Relaxed surfaces of CsTa14W16Nb4S4 (P4/mmm)

Miller indices refer to the conventional cell with roughly a = 4.6 Å, c = 33.8 Å. A slab's termination, or an adsorbate's site, needn't be the most stable one. Unless it was free, the lattice is the bulk crystal's, which may come from another functional.

A (112) slab (4 Cs, 16 Nb, 16 S, 56 Ta and 64 W atoms), relaxed in r2SCAN with the first 62 atoms held:
156
Lattice="6.4769 0 0 0 34.1789 0 0 0 29.8462" pbc="T T F"
Nb 0 11.458 12.602
Nb 3.238 11.497 12.609
Ta 1.619 3.167 12.651
Ta 4.858 3.167 12.651
W 0 29.239 12.735
W 3.238 29.239 12.735
Ta 1.619 21.003 12.795
Ta 4.858 21.003 12.795
W 1.619 6.272 13.25
W 4.858 6.272 13.25
Cs 0 15.248 13.333
Ta 0 32.338 13.333
Ta 3.238 32.338 13.333
W 1.619 24.225 13.417
W 4.858 24.225 13.417
W 0 1.258 13.931
W 3.238 1.258 13.931
Ta 1.619 9.493 13.872
Ta 4.858 9.493 13.872
Ta 1.619 27.33 14.016
Ta 4.858 27.33 14.016
Nb 0 19.039 14.065
Nb 3.238 19 14.057
S 1.619 12.238 14.401
S 4.858 12.238 14.401
W 0 4.461 14.55
W 3.238 4.462 14.55
W 1.619 30.427 14.613
W 4.858 30.427 14.613
Ta 0 22.312 14.697
Ta 3.238 22.315 14.697
Ta 0 7.568 15.149
Ta 3.238 7.571 15.15
W 1.619 33.635 15.233
W 4.858 33.635 15.233
W 0 25.421 15.297
W 3.238 25.422 15.297
S 1.619 17.645 15.445
S 4.858 17.645 15.445
Ta 1.619 2.553 15.83
Ta 4.858 2.553 15.83
Nb 3.238 10.845 15.782
Nb 0 10.883 15.789
W 0 28.625 15.915
W 3.238 28.625 15.915
Ta 1.619 20.39 15.975
Ta 4.858 20.39 15.975
W 1.619 5.658 16.43
W 4.858 5.658 16.43
Cs 3.238 14.635 16.513
Ta 0 31.724 16.513
Ta 3.238 31.724 16.513
W 1.619 23.611 16.596
W 4.858 23.611 16.596
W 0 0.644 17.111
W 3.238 0.644 17.111
Ta 1.619 8.88 17.051
Ta 4.858 8.88 17.051
Nb 0 18.386 17.237
Nb 3.238 18.425 17.244
Ta 1.619 26.716 17.196
Ta 4.858 26.716 17.196
W 0 5.836 8.446
W 3.238 5.845 8.443
Ta 0 8.56 8.676
Ta 3.238 8.573 8.675
S 1.65 19.68 8.903
S 4.827 19.68 8.903
W 1.635 0.697 9.136
W 4.842 0.697 9.136
Cs 3.238 16.478 9.064
Nb 3.238 11.346 9.193
Nb 0 11.35 9.197
Ta 1.62 3.788 9.446
Ta 4.857 3.788 9.446
Ta 1.378 22.024 9.583
Ta 5.099 22.024 9.583
W 0 29.843 9.795
W 3.238 29.888 9.801
Ta 0 32.976 10.127
Ta 3.238 32.958 10.134
W 1.619 6.836 10.17
W 4.858 6.836 10.17
W 1.891 24.884 10.402
W 4.586 24.884 10.402
Ta 1.62 9.893 10.653
Ta 4.857 9.893 10.653
W 0 1.874 10.771
W 3.238 1.869 10.776
S 1.618 12.539 10.834
S 4.859 12.539 10.834
Nb 0 19.8 10.765
Nb 3.238 19.804 10.817
Ta 1.606 27.953 10.818
Ta 4.871 27.953 10.818
W 0 5.033 11.399
W 3.238 5.029 11.396
W 1.614 31.046 11.44
W 4.863 31.046 11.44
Ta 3.238 22.9 11.524
Ta 0 23.032 11.616
Ta 0 8.143 12.035
Ta 3.238 8.141 12.038
W 1.617 0.055 12.086
W 4.86 0.055 12.086
W 0 26.07 12.091
S 1.626 18.354 12.159
S 4.851 18.354 12.159
W 3.238 26.086 12.184
W 0 3.797 17.662
S 1.612 11.529 17.687
S 4.865 11.529 17.687
W 3.238 3.813 17.755
Ta 0 21.742 17.808
Ta 3.238 21.74 17.811
W 1.621 29.828 17.761
W 4.856 29.828 17.761
Ta 3.238 6.851 18.23
Ta 0 6.983 18.322
W 3.238 24.85 18.447
W 1.624 33.016 18.407
W 4.853 33.016 18.407
W 0 24.854 18.45
Ta 1.632 1.93 19.029
Ta 4.845 1.93 19.029
Nb 0 10.079 19.029
S 1.62 17.344 19.012
S 4.857 17.344 19.012
Nb 3.238 10.084 19.081
W 0 28.014 19.07
W 3.238 28.009 19.076
Ta 1.619 19.99 19.193
Ta 4.858 19.99 19.193
W 1.348 4.999 19.444
W 5.129 4.999 19.444
W 1.619 23.047 19.676
W 4.857 23.047 19.676
Ta 0 31.104 19.712
Ta 3.238 31.086 19.719
W 0 34.174 20.045
W 3.238 0.04 20.051
Ta 1.86 7.859 20.263
Ta 4.617 7.859 20.263
Ta 1.618 26.095 20.4
Ta 4.859 26.095 20.4
Nb 3.238 18.533 20.65
Nb 0 18.537 20.653
W 1.603 29.186 20.711
W 4.874 29.186 20.711
Cs 0 13.405 20.783
S 1.588 10.203 20.943
S 4.889 10.203 20.943
Ta 0 21.31 21.171
Ta 3.238 21.323 21.171
W 0 24.038 21.403
W 3.238 24.047 21.4

A (111) slab (4 Cs, 16 Nb, 16 S, 56 Ta and 64 W atoms), relaxed in r2SCAN with the first 57 atoms held:
156
Lattice="6.4769 0 0 3.2384 33.7155 0 0 0 29.117" pbc="T T F"
W 3.238 26.704 12.409
W 6.477 26.705 12.409
Ta 1.619 10.713 12.492
Ta 4.858 10.713 12.492
W 3.238 29.952 12.722
W 6.477 29.952 12.722
S 1.619 13.495 12.761
S 4.858 13.495 12.761
Ta 3.238 33.093 13.025
Ta 6.477 33.093 13.025
W 3.238 2.519 13.328
W 6.477 2.52 13.328
S 4.858 18.976 13.29
S 8.096 18.976 13.29
W 3.238 5.767 13.642
W 6.477 5.767 13.642
Ta 4.858 21.759 13.558
Ta 8.096 21.759 13.558
Ta 3.238 8.917 13.946
Ta 6.477 8.919 13.946
W 4.858 25.024 13.873
W 8.096 25.024 13.873
Ta 4.858 28.172 14.177
Ta 8.096 28.172 14.177
Nb 6.477 12.238 14.266
Nb 3.238 12.277 14.27
W 4.858 31.311 14.48
W 8.096 31.311 14.48
Cs 6.477 16.08 14.637
W 1.619 0.849 14.794
W 4.858 0.849 14.794
Nb 3.238 19.883 15.004
Nb 6.477 19.922 15.008
Ta 1.619 3.988 15.097
Ta 4.858 3.988 15.097
Ta 3.238 23.244 15.328
Ta 6.477 23.241 15.328
W 1.619 7.136 15.401
W 4.858 7.136 15.401
W 3.238 26.393 15.632
W 6.477 26.393 15.632
Ta 1.619 10.401 15.716
Ta 4.858 10.401 15.716
W 3.238 29.641 15.946
W 6.477 29.641 15.946
S 1.619 13.184 15.984
S 4.858 13.184 15.984
Ta 3.238 32.782 16.249
Ta 6.477 32.782 16.249
S 4.858 18.665 16.513
S 8.096 18.665 16.513
W 3.238 2.209 16.552
W 6.477 2.208 16.552
Ta 4.858 21.448 16.782
Ta 8.096 21.448 16.782
W 3.238 5.456 16.865
W 6.477 5.456 16.865
Cs 6.477 12.84 6.264
Nb 3.238 21.315 8.502
Nb 6.477 21.324 8.496
W 1.653 1.585 8.603
W 4.824 1.585 8.603
Ta 3.238 24.062 8.747
Ta 6.477 24.061 8.746
Ta 1.51 4.662 8.772
Ta 4.967 4.662 8.772
W 1.905 7.622 9.079
W 4.571 7.622 9.079
Ta 1.389 10.606 9.158
Ta 5.088 10.606 9.158
S 1.661 13.091 9.189
S 4.816 13.091 9.189
W 3.238 26.705 9.323
W 6.477 26.708 9.325
S 4.856 19.719 9.747
S 8.098 19.719 9.747
W 3.238 30.388 9.745
Ta 3.238 33.45 9.733
Ta 6.477 33.452 9.745
W 6.477 30.359 9.755
W 3.238 2.848 10.168
W 6.477 2.839 10.166
Ta 4.858 22.294 10.332
Ta 8.096 22.294 10.332
W 6.477 6.044 10.445
W 3.238 5.996 10.503
Cs 3.238 16.393 10.535
Ta 3.238 9.231 10.741
W 4.857 25.314 10.714
W 8.097 25.314 10.714
Ta 6.477 9.089 10.81
Nb 6.477 12.452 10.938
Ta 4.856 28.477 10.907
Ta 8.097 28.477 10.907
Nb 3.238 12.462 11.004
W 4.856 31.657 11.257
W 8.097 31.657 11.257
W 1.625 1.146 11.601
W 4.852 1.146 11.601
Nb 6.477 20.242 11.695
Nb 3.238 20.263 11.714
Ta 1.604 4.289 11.924
Ta 4.872 4.289 11.924
W 1.64 7.424 12.208
W 4.837 7.424 12.208
Ta 3.238 23.565 12.176
Ta 6.477 23.564 12.18
Ta 3.238 8.597 17.098
Ta 6.477 8.596 17.093
W 4.837 24.735 17.067
W 8.117 24.735 17.067
Ta 4.873 27.872 17.349
Ta 8.081 27.872 17.349
Nb 3.238 11.917 17.566
Nb 6.477 11.922 17.579
W 4.851 31.015 17.673
W 8.103 31.015 17.673
W 1.62 0.503 18.018
W 4.856 0.503 18.018
Nb 3.238 19.684 18.267
Nb 6.477 19.692 18.32
Ta 1.621 3.683 18.367
Ta 4.856 3.683 18.367
Ta 6.477 23.068 18.465
W 1.62 6.846 18.559
W 4.857 6.846 18.559
Ta 3.238 22.919 18.554
W 6.477 26.12 18.827
W 3.238 26.165 18.769
Ta 1.619 9.868 18.94
Ta 4.858 9.868 18.94
W 3.238 29.312 19.105
W 6.477 29.328 19.101
W 3.238 1.771 19.53
W 6.477 1.798 19.521
S 1.62 12.44 19.533
S 4.857 12.44 19.533
Ta 3.238 32.422 19.531
Ta 6.477 32.428 19.541
Cs 3.238 15.799 19.737
W 3.238 5.453 19.948
W 6.477 5.451 19.947
S 4.828 19.062 20.071
S 8.126 19.062 20.071
Ta 5.105 21.5 20.108
Ta 7.849 21.5 20.108
W 4.576 24.55 20.181
W 8.378 24.55 20.181
Ta 3.238 8.097 20.523
Ta 6.477 8.099 20.525
Ta 4.978 27.525 20.503
Ta 7.976 27.525 20.503
W 4.825 30.571 20.676
W 8.129 30.571 20.676
Nb 3.238 10.84 20.774
Nb 6.477 10.833 20.778

A (111) slab (4 Cs, 16 Nb, 16 S, 56 Ta and 64 W atoms), relaxed in r2SCAN with the first 62 atoms held:
156
Lattice="6.4769 0 0 3.2384 33.7155 0 0 0 30.2542" pbc="T T F"
W 4.858 31.311 12.604
W 8.096 31.311 12.604
Cs 6.477 16.08 12.761
W 1.619 0.849 12.918
W 4.858 0.849 12.918
Nb 3.238 19.883 13.128
Nb 6.477 19.922 13.132
Ta 1.619 3.988 13.221
Ta 4.858 3.988 13.221
W 1.619 7.136 13.524
W 4.858 7.136 13.524
Ta 3.238 23.244 13.452
Ta 6.477 23.241 13.452
Ta 1.619 10.401 13.84
Ta 4.858 10.401 13.84
W 3.238 26.393 13.756
W 6.477 26.393 13.756
S 1.619 13.184 14.108
S 4.858 13.184 14.108
W 3.238 29.641 14.069
W 6.477 29.641 14.069
Ta 3.238 32.782 14.372
Ta 6.477 32.782 14.372
S 4.858 18.665 14.637
S 8.096 18.665 14.637
W 3.238 2.209 14.676
W 6.477 2.208 14.676
Ta 4.858 21.448 14.905
Ta 8.096 21.448 14.905
W 3.238 5.456 14.989
W 6.477 5.456 14.989
W 4.858 24.713 15.221
W 8.096 24.713 15.221
Ta 3.238 8.608 15.293
Ta 6.477 8.606 15.293
Ta 4.858 27.861 15.524
Ta 8.096 27.861 15.524
Nb 3.238 11.927 15.613
Nb 6.477 11.966 15.617
W 4.858 31 15.827
W 8.096 31 15.827
Cs 3.238 15.769 15.984
W 1.619 0.538 16.141
W 4.858 0.538 16.141
Ta 1.619 3.677 16.444
Ta 4.858 3.677 16.444
Nb 3.238 19.611 16.355
Nb 6.477 19.572 16.351
W 1.619 6.825 16.748
W 4.858 6.825 16.748
Ta 3.238 22.93 16.675
Ta 6.477 22.933 16.675
W 3.238 26.082 16.979
W 6.477 26.082 16.979
Ta 1.619 10.09 17.063
Ta 4.858 10.09 17.063
S 1.619 12.873 17.332
S 4.858 12.873 17.332
W 3.238 29.33 17.293
W 6.477 29.33 17.293
Ta 3.238 32.471 17.596
Ta 6.477 32.471 17.596
S 4.826 20.232 7.898
S 8.127 20.232 7.898
Cs 3.238 17.114 8.286
Ta 5.103 22.626 8.349
Ta 7.851 22.626 8.349
W 4.583 25.544 8.911
W 8.371 25.544 8.911
Ta 5.013 28.519 9.158
Ta 7.94 28.519 9.158
W 4.601 31.524 9.527
W 8.353 31.524 9.527
Nb 6.477 20.479 9.748
Nb 3.238 20.492 9.802
W 1.877 1.288 9.865
W 4.6 1.288 9.865
Ta 1.592 4.309 10.054
Ta 4.885 4.309 10.054
Ta 3.238 23.64 10.197
Ta 6.477 23.764 10.312
W 1.328 7.292 10.411
W 5.149 7.292 10.411
Ta 1.864 10.369 10.507
Ta 4.613 10.369 10.507
S 1.589 12.814 10.548
S 4.888 12.814 10.548
W 3.238 26.826 10.623
W 6.477 26.78 10.557
W 3.238 29.918 10.906
W 6.477 29.978 10.865
Ta 3.238 33.112 11.142
Ta 6.477 33.103 11.136
S 4.852 19.138 11.262
S 8.101 19.138 11.262
W 6.477 2.535 11.449
W 3.238 2.567 11.527
Ta 4.868 21.848 11.619
Ta 8.086 21.848 11.619
W 3.238 5.722 11.732
W 6.477 5.697 11.84
W 4.834 25.07 12.033
W 8.12 25.07 12.033
Ta 3.238 8.791 12.13
Ta 6.477 8.938 12.053
Nb 3.238 12.163 12.294
Nb 6.477 12.166 12.339
Ta 4.884 28.194 12.339
Ta 8.07 28.194 12.339
W 3.238 1.893 17.892
W 6.477 1.898 17.891
W 3.238 5.094 18.187
W 6.477 5.099 18.187
S 4.857 18.641 18.201
S 8.097 18.641 18.201
Ta 4.858 21.302 18.179
Ta 8.095 21.302 18.179
Ta 3.238 8.258 18.44
Ta 6.477 8.261 18.446
W 4.857 24.395 18.39
W 8.097 24.395 18.39
Ta 4.857 27.556 18.825
Ta 8.097 27.556 18.825
Nb 3.238 11.587 18.926
Nb 6.477 11.561 18.909
W 4.858 30.75 19.013
W 8.096 30.75 19.013
W 1.619 0.161 19.314
W 4.858 0.161 19.314
Ta 1.62 3.316 19.737
Ta 4.857 3.316 19.737
Cs 6.477 15.467 19.717
Nb 3.238 19.951 19.742
Nb 6.477 19.965 19.749
W 1.619 6.485 19.881
W 4.858 6.485 19.881
Ta 3.238 22.769 20.038
Ta 6.477 22.767 20.036
W 3.238 25.529 19.997
W 6.477 25.528 19.999
Ta 1.62 9.519 20.285
Ta 4.857 9.519 20.285
W 3.238 29.36 20.382
W 6.477 29.356 20.378
Ta 3.238 32.156 20.848
W 3.238 1.248 20.928
W 6.477 1.27 20.923
S 1.615 12.092 20.873
S 4.862 12.092 20.873
Ta 6.477 32.146 20.853
W 3.238 5.079 21.268
W 6.477 5.076 21.266
Ta 3.238 7.736 21.846
Ta 6.477 7.729 21.841
Nb 3.238 10.485 22.121
Nb 6.477 10.487 22.115

A (114) slab (4 Cs, 16 Nb, 16 S, 56 Ta and 64 W atoms), relaxed in r2SCAN with the first 70 atoms held:
156
Lattice="6.4769 0 0 0 35.9729 0 0 0 30.511" pbc="T T F"
W 0 27.198 12.608
W 3.238 27.197 12.608
W 1.619 32.249 12.823
W 4.858 32.249 12.823
W 0 1.324 13.035
W 3.238 1.323 13.035
S 1.619 15.307 13.226
S 4.858 15.307 13.226
Ta 1.619 6.396 13.257
Ta 4.858 6.396 13.257
Ta 0 20.033 13.314
Ta 3.238 20.036 13.315
Ta 1.619 25.092 13.531
Ta 4.858 25.092 13.531
Cs 3.238 12.156 13.745
Ta 0 30.142 13.745
Ta 3.238 30.142 13.745
Ta 1.619 35.192 13.958
Ta 4.858 35.192 13.958
Ta 0 4.278 14.175
Ta 3.238 4.275 14.175
Ta 1.619 17.915 14.232
Ta 4.858 17.915 14.232
S 1.619 9.004 14.264
S 4.858 9.004 14.264
W 0 22.988 14.455
W 3.238 22.988 14.455
W 1.619 28.035 14.667
W 4.858 28.035 14.667
W 0 33.086 14.881
W 3.238 33.087 14.881
W 1.619 2.169 15.097
W 4.858 2.169 15.097
Nb 0 15.72 15.121
Nb 3.238 15.757 15.135
Nb 0 7.388 15.376
Nb 3.238 7.425 15.39
W 1.619 20.976 15.414
W 4.858 20.976 15.414
W 0 26.031 15.63
W 3.238 26.032 15.63
W 1.619 31.083 15.844
W 4.858 31.083 15.844
W 0 0.157 16.056
W 3.238 0.158 16.056
S 1.619 14.141 16.247
S 4.858 14.141 16.247
Ta 1.619 5.23 16.279
Ta 4.858 5.23 16.279
Ta 0 18.87 16.336
Ta 3.238 18.867 16.336
Ta 1.619 23.926 16.553
Ta 4.858 23.926 16.553
Cs 0 10.989 16.766
Ta 0 28.976 16.766
Ta 3.238 28.976 16.766
Ta 1.619 34.026 16.98
Ta 4.858 34.026 16.98
Ta 0 3.109 17.196
Ta 3.238 3.112 17.197
S 1.619 7.838 17.285
S 4.858 7.838 17.285
Ta 1.619 16.749 17.254
Ta 4.858 16.749 17.254
W 0 21.822 17.476
W 3.238 21.821 17.476
W 1.619 26.868 17.688
W 4.858 26.868 17.688
W 0 31.92 17.903
W 3.238 31.92 17.903
Ta 1.633 20.565 8.298
Ta 4.843 20.565 8.298
Nb 0 18.46 8.995
Nb 3.238 18.459 8.997
W 1.347 23.367 9.558
W 5.13 23.367 9.558
W 3.238 28.334 9.82
W 0 28.358 9.837
S 1.615 16.748 10.028
S 4.862 16.748 10.028
W 1.598 33.381 10.05
W 4.879 33.381 10.05
Cs 0 12.711 10.15
W 3.238 2.445 10.265
W 0 2.473 10.291
Ta 3.238 21.335 10.339
Ta 0 21.264 10.384
Ta 1.637 26.284 10.49
Ta 4.84 26.284 10.49
Ta 0 31.329 10.696
Ta 3.238 31.347 10.691
Ta 1.631 0.409 10.897
Ta 4.846 0.409 10.897
S 1.627 9.831 10.977
S 4.85 9.831 10.977
Ta 1.635 19.163 11.148
Ta 4.842 19.163 11.148
Ta 0 5.33 11.299
Ta 3.238 5.54 11.301
W 3.238 24.209 11.422
W 0 24.213 11.524
W 1.624 29.211 11.655
W 4.853 29.211 11.655
W 0 34.253 11.877
W 3.238 34.259 11.874
Nb 0 16.904 12.049
W 1.634 3.332 12.108
W 4.842 3.332 12.108
Nb 3.238 16.903 12.051
Nb 3.238 8.509 12.248
Nb 0 8.567 12.287
W 1.623 22.165 12.444
W 4.854 22.165 12.444
W 1.616 0.98 18.067
W 4.861 0.98 18.067
Nb 3.238 14.578 18.224
Nb 0 14.636 18.263
W 1.604 19.813 18.403
W 4.873 19.813 18.403
Nb 0 6.242 18.46
Nb 3.238 6.241 18.462
W 0 24.859 18.637
W 3.238 24.865 18.634
W 1.615 29.907 18.856
W 4.862 29.907 18.856
W 3.238 34.905 18.987
W 0 34.909 19.089
Ta 0 17.605 19.21
Ta 3.238 17.815 19.212
Ta 1.603 3.982 19.363
Ta 4.873 3.982 19.363
S 1.611 13.314 19.534
S 4.865 13.314 19.534
Ta 1.608 22.736 19.614
Ta 4.869 22.736 19.614
Ta 0 27.771 19.82
Ta 3.238 27.789 19.815
Ta 1.601 32.834 20.021
Ta 4.876 32.834 20.021
Ta 3.238 1.881 20.127
Ta 0 1.81 20.172
W 0 20.7 20.246
W 3.238 20.672 20.22
Cs 3.238 10.434 20.36
S 1.624 6.397 20.483
S 4.853 6.397 20.483
W 1.641 25.737 20.461
W 4.836 25.737 20.461
W 0 30.784 20.691
W 3.238 30.76 20.674
W 1.892 35.751 20.953
W 4.585 35.751 20.953
Nb 0 4.686 21.514
Nb 3.238 4.685 21.516
Ta 1.605 2.58 22.213
Ta 4.872 2.58 22.213
